Relaxed surfaces of ZnSiSb2 (I-42d)

Miller indices refer to the conventional cell with roughly a = 6.1 Å, c = 12.1 Å. A slab's termination, or an adsorbate's site, needn't be the most stable one. Unless it was free, the lattice is the bulk crystal's, which may come from another functional.

A (101) slab (24 Sb, 12 Si and 12 Zn atoms), relaxed in r2SCAN:
48
Lattice="6.0629 0 0 0 13.4001 0 0 0 30.5004" pbc="T T F"
Sb 4.932 11.835 7.281
Sb 1.068 0.19 8.251
Zn 5.673 9.533 8.251
Zn 2.62 5.051 8.456
Sb 4.562 7.069 8.515
Si 3.051 11.988 9.128
Si 0.332 5.302 9.231
Sb 4.632 3.406 9.641
Sb 1.711 9.839 9.801
Si 5.913 1.181 10.384
Si 3.161 7.857 10.629
Sb 4.41 12.656 11.227
Sb 1.539 5.998 11.405
Zn 3.135 3.938 11.789
Zn 0.043 10.672 11.754
Sb 1.455 1.938 12.366
Sb 4.6 8.668 12.615
Zn 2.937 13.341 13.242
Zn 6.045 6.63 13.389
Sb 4.533 4.575 13.949
Sb 1.47 11.28 13.9
Si 0.043 2.597 14.49
Si 3.009 9.301 14.585
Sb 4.614 0.579 15.161
Sb 1.583 7.256 15.339
Si 6.041 11.934 15.915
Si 3.074 5.238 16.01
Sb 1.502 3.26 16.552
Sb 4.502 9.955 16.6
Zn 3.013 1.205 17.111
Zn 5.969 7.894 17.258
Sb 1.569 12.567 17.885
Sb 4.487 5.897 18.134
Zn 0.104 3.897 18.711
Zn 3.074 10.564 18.747
Sb 4.57 1.837 19.095
Sb 1.379 8.579 19.273
Si 0.13 13.379 19.871
Si 2.882 6.654 20.116
Sb 4.743 11.396 20.699
Sb 1.601 4.429 20.859
Si 3.363 2.533 21.269
Si 0.02 9.247 21.372
Sb 1.53 0.766 21.985
Zn 5.652 2.784 22.044
Sb 4.099 7.645 22.249
Zn 2.642 11.702 22.25
Sb 1.901 9.4 23.22

A (101) slab (12 Sb, 6 Si and 6 Zn atoms), relaxed in r2SCAN with the first 10 atoms held:
24
Lattice="6.0629 0 0 -3.0314 6.7001 0 0 0 29.8245" pbc="T T F"
Zn 3.031 3.957 11.871
Sb 1.488 1.939 12.547
Zn 0 6.621 13.223
Sb -1.516 4.591 13.924
Si 0 2.585 14.574
Sb 4.575 0.567 15.25
Si 3.031 5.25 15.926
Sb 1.516 3.244 16.577
Zn 3.031 1.214 17.278
Sb -1.544 5.896 17.954
Sb 1.912 5.264 7.237
Zn 2.588 2.92 8.188
Sb 1.312 0.453 8.402
Si 0.114 5.37 9.115
Sb -1.415 3.289 9.806
Si -0.001 1.238 10.524
Sb 1.483 5.988 11.224
Zn -0.062 3.814 18.631
Sb 4.458 1.818 19.376
Si 3.021 6.566 19.975
Sb 1.71 4.371 20.553
Si 3.202 2.462 21.613
Zn -0.071 5.612 21.864
Sb 1.225 0.733 22.126

A (100) slab (16 Sb, 8 Si and 8 Zn atoms), relaxed in r2SCAN:
32
Lattice="6.0629 0 0 0 11.9501 0 0 0 26.4057" pbc="T T F"
Sb 4.772 11.24 7.074
Sb 0.815 1.356 7.251
Si 2.901 0.219 8.703
Zn 5.643 9.508 8.836
Si 5.589 3.106 8.851
Zn 3.864 4.878 9.025
Sb 4.605 7.356 10.038
Sb 1.456 4.347 10.096
Sb 1.644 10.39 10.134
Sb 4.367 1.484 10.418
Si 0.113 5.967 11.627
Si 3.114 8.854 11.625
Zn 6.056 11.85 11.635
Zn 2.886 3.016 11.849
Sb 1.622 7.411 13.138
Sb 4.604 4.469 13.191
Sb 4.49 10.444 13.214
Sb 1.409 1.436 13.268
Zn 0.145 8.991 14.556
Si 5.98 2.879 14.781
Zn 3.038 5.875 14.77
Si 2.918 11.942 14.779
Sb 4.727 7.459 15.987
Sb 1.387 4.415 16.271
Sb 1.576 10.322 16.31
Sb 4.49 1.381 16.368
Zn 5.23 10.853 17.381
Zn 3.451 3.533 17.569
Si 3.506 9.082 17.555
Si 0.13 6.194 17.703
Sb 2.216 7.331 19.155
Sb 4.322 5.265 19.331

A (110) slab (12 Sb, 6 Si and 6 Zn atoms), relaxed in r2SCAN:
24
Lattice="7.3539 0 0 -2.3555 6.9665 0 0 0 25.0374" pbc="T T F"
Sb 2.502 6.153 6.713
Sb -0.12 2.592 7.1
Si 6.957 0.091 7.687
Zn 2.226 3.743 7.677
Zn 1.547 6.891 9.125
Sb -1.009 6.069 9.249
Si -1.11 3.473 9.323
Sb 3.813 2.559 9.383
Sb 0.116 2.598 11.45
Sb 2.617 5.996 11.388
Zn -2.276 6.949 11.43
Si 2.591 3.401 11.516
Si 1.413 6.884 13.521
Sb 3.795 2.513 13.65
Zn -1.098 3.466 13.608
Sb -1.062 6.082 13.587
Sb 2.635 6.042 15.655
Si -2.288 6.956 15.715
Sb 0.169 2.586 15.788
Zn 2.725 3.408 15.913
Zn 3.404 0.259 17.36
Si 5.779 3.575 17.35
Sb -1.298 6.076 17.938
Sb 3.68 2.67 18.324

A (116) slab (24 Sb, 12 Si and 12 Zn atoms), relaxed in r2SCAN with the first 16 atoms held:
48
Lattice="8.5742 0 0 0 14.1814 0 0 0 23.7713" pbc="T T F"
Si 0 2.517 10.753
Zn 4.287 2.517 10.753
Si 2.144 9.608 10.753
Zn 6.431 9.608 10.753
Sb 4.307 5.109 11.196
Sb 8.554 5.073 11.212
Sb 2.163 12.164 11.212
Sb 6.411 12.2 11.196
Zn 2.144 5.72 12.559
Si 6.431 5.72 12.559
Zn 0 12.811 12.559
Si 4.287 12.811 12.559
Sb 0.02 1.221 13.002
Sb 4.267 1.185 13.019
Sb 2.124 8.312 13.002
Sb 6.45 8.276 13.019
Sb 6.32 6.128 7.249
Sb 4.398 13.219 7.249
Sb 2.224 5.958 7.442
Sb 8.493 13.049 7.442
Si 1.147 3.752 7.804
Zn 7.273 3.79 7.759
Si 0.997 10.842 7.804
Zn 3.444 10.88 7.759
Zn 8.44 6.373 8.809
Zn 2.277 13.464 8.809
Si 4.356 6.352 8.891
Si 6.361 13.443 8.891
Sb 6.443 1.849 9.389
Sb 2.119 1.942 9.38
Sb 4.274 8.939 9.389
Sb 0.025 9.033 9.38
Si 2.101 1.679 14.411
Zn 6.43 1.765 14.424
Si 0.042 8.77 14.411
Zn 4.288 8.856 14.424
Sb 1.944 4.239 14.792
Sb 0.199 11.33 14.792
Sb 6.253 4.457 14.872
Sb 4.464 11.548 14.872
Si 3.975 5.431 15.631
Si 6.742 12.522 15.631
Zn 8.45 5.558 15.787
Zn 2.268 12.648 15.787
Sb 7.181 0.547 16.718
Sb 3.537 7.638 16.718
Sb 1.519 0.716 16.78
Sb 0.625 7.807 16.78
